Relaxed surfaces of RuAl3 (Pm-3m)

Miller indices refer to the conventional cell with roughly a = 3.8 Å. A slab's termination, or an adsorbate's site, needn't be the most stable one. Unless it was free, the lattice is the bulk crystal's, which may come from another functional.

A (111) slab (21 Al and 7 Ru atoms), relaxed in r2SCAN:
28
Lattice="5.4265 0 0 2.7133 4.6995 0 0 0 27.7123" pbc="T T F"
Al 4.102 2.368 6.989
Al 6.751 2.368 6.989
Al 5.427 4.663 6.989
Ru 0 0 7.197
Al 1.33 0.768 9.258
Al 4.097 0.768 9.258
Al 2.713 3.164 9.258
Ru 5.427 3.133 9.701
Ru 2.713 1.567 11.273
Al 5.427 1.523 11.653
Al 4.032 3.938 11.653
Al 6.821 3.938 11.653
Ru 0 0 13.856
Al 2.713 0 13.856
Al 1.357 2.35 13.856
Al 4.07 2.35 13.856
Al 1.319 0.762 16.059
Al 4.108 0.762 16.059
Al 2.713 3.176 16.059
Ru 5.427 3.133 16.439
Ru 2.713 1.567 18.012
Al 5.427 1.535 18.454
Al 4.043 3.932 18.454
Al 6.81 3.932 18.454
Ru 0 0 20.515
Al 2.713 0.037 20.724
Al 1.389 2.331 20.724
Al 4.038 2.331 20.724

A (221) slab (27 Al and 9 Ru atoms), relaxed in r2SCAN:
36
Lattice="5.4265 0 0 2.7133 8.1398 0 0 0 25.9314" pbc="T T F"
Al 2.794 1.24 7.51
Al 2.789 7.25 7.678
Ru 5.502 7.031 8.114
Al 4.159 4.872 8.245
Al 6.845 4.871 8.245
Al 5.502 2.671 9.137
Ru 2.789 2.987 9.198
Al 1.418 0.46 9.712
Al 4.162 0.458 9.715
Ru 2.788 6.256 10.086
Al 5.502 6.287 10.432
Al 1.409 4.09 11.061
Al 4.168 4.09 11.062
Al 2.789 1.829 11.598
Ru 5.502 1.673 11.934
Al 4.144 7.631 12.27
Al 6.859 7.631 12.271
Al 2.789 5.427 12.966
Ru 5.502 5.427 12.966
Al 1.432 3.222 13.66
Al 4.144 3.222 13.662
Ru 2.788 1.04 13.998
Al 5.502 0.884 14.334
Al 4.168 6.763 14.87
Al 6.836 6.763 14.87
Al 5.502 4.566 15.499
Ru 2.788 4.597 15.846
Al 1.449 2.255 16.216
Al 4.131 2.254 16.219
Ru 2.789 7.866 16.734
Al 2.788 0.042 16.794
Al 4.159 5.981 17.686
Al 6.845 5.982 17.686
Ru 5.502 3.823 17.817
Al 2.789 3.603 18.253
Al 5.507 1.474 18.422

A (110) slab (36 Al and 12 Ru atoms), relaxed in r2SCAN with the first 20 atoms held:
48
Lattice="5.4265 0 0 0 7.6743 0 0 0 30.6996" pbc="T T F"
Al 1.357 1.919 12.637
Al 4.07 1.919 12.637
Al 1.357 5.756 12.637
Al 4.07 5.756 12.637
Ru 0 0 13.993
Al 2.713 0 13.993
Ru 0 3.837 13.993
Al 2.713 3.837 13.993
Al 1.357 1.919 15.35
Al 4.07 1.919 15.35
Al 1.357 5.756 15.35
Al 4.07 5.756 15.35
Al 0 0 16.706
Ru 2.713 0 16.706
Al 0 3.837 16.706
Ru 2.713 3.837 16.706
Al 1.357 1.919 18.063
Al 4.07 1.919 18.063
Al 1.357 5.756 18.063
Al 4.07 5.756 18.063
Al 1.299 5.756 7.185
Al 4.128 5.756 7.185
Al 2.713 3.863 8.394
Al 2.713 7.648 8.394
Ru 0 4.105 8.809
Ru 0 7.406 8.809
Al 1.298 1.919 9.501
Al 4.129 1.919 9.501
Al 1.417 5.756 10.024
Al 4.01 5.756 10.024
Ru 2.713 0.272 11.06
Ru 2.713 3.565 11.06
Al 0 0.033 11.315
Al 0 3.804 11.315
Al 2.713 3.87 19.385
Al 2.713 7.641 19.385
Ru 0 4.109 19.639
Ru 0 7.402 19.639
Al 1.297 1.919 20.675
Al 4.13 1.919 20.675
Al 1.415 5.756 21.199
Al 4.011 5.756 21.199
Ru 2.713 0.268 21.891
Ru 2.713 3.569 21.891
Al 0 0.026 22.306
Al 0 3.811 22.306
Al 1.415 1.919 23.514
Al 4.012 1.919 23.514
